Relaxed surfaces of Cu3As4Mg4 (P-42m)

Miller indices refer to the conventional cell with roughly a = 5.6 Å, c = 6.2 Å. A slab's termination, or an adsorbate's site, needn't be the most stable one. Unless it was free, the lattice is the bulk crystal's, which may come from another functional.

A (001) slab (8 As, 6 Cu and 8 Mg atoms), relaxed in r2SCAN:
22
Lattice="5.5588 0 0 0 5.5588 0 0 0 24.4318" pbc="T T F"
Mg 1.281 1.281 7.358
Mg 4.277 4.277 7.358
As 4.117 1.442 7.48
As 1.442 4.117 7.48
Cu 2.779 0 9.16
Cu 0 2.779 9.16
Cu 2.779 2.779 9.176
As 1.346 1.346 10.656
As 4.213 4.213 10.656
Mg 4.174 1.384 11.091
Mg 1.384 4.174 11.091
Mg 1.384 1.384 13.34
Mg 4.174 4.174 13.34
As 4.213 1.346 13.776
As 1.346 4.213 13.776
Cu 2.779 0 15.272
Cu 0 2.779 15.272
Cu 2.779 2.779 15.256
As 1.442 1.442 16.952
As 4.117 4.117 16.952
Mg 4.277 1.281 17.074
Mg 1.281 4.277 17.074

A (001) slab with H added as an adsorbate (8 As, 6 Cu, 1 H and 8 Mg atoms), relaxed in r2SCAN with the first 15 atoms held:
23
Lattice="5.5588 0 0 0 5.5588 0 0 0 24.4318" pbc="T T F"
Mg 1.281 1.281 6.108
Mg 4.277 4.277 6.108
As 4.117 1.442 6.23
As 1.442 4.117 6.23
Cu 2.779 0 7.91
Cu 0 2.779 7.91
Cu 2.779 2.779 7.926
As 1.346 1.346 9.406
As 4.213 4.213 9.406
Mg 4.174 1.384 9.841
Mg 1.384 4.174 9.841
Mg 1.384 1.384 12.09
Mg 4.174 4.174 12.09
As 4.213 1.346 12.526
As 1.346 4.213 12.526
Cu 2.715 0.08 14.002
Cu 0.08 2.715 14.002
Cu 2.735 2.735 14.026
As 4.229 4.229 15.514
Mg 4.348 1.305 15.746
Mg 1.305 4.348 15.746
As 1.517 1.517 15.901
H 3.713 3.713 16.868
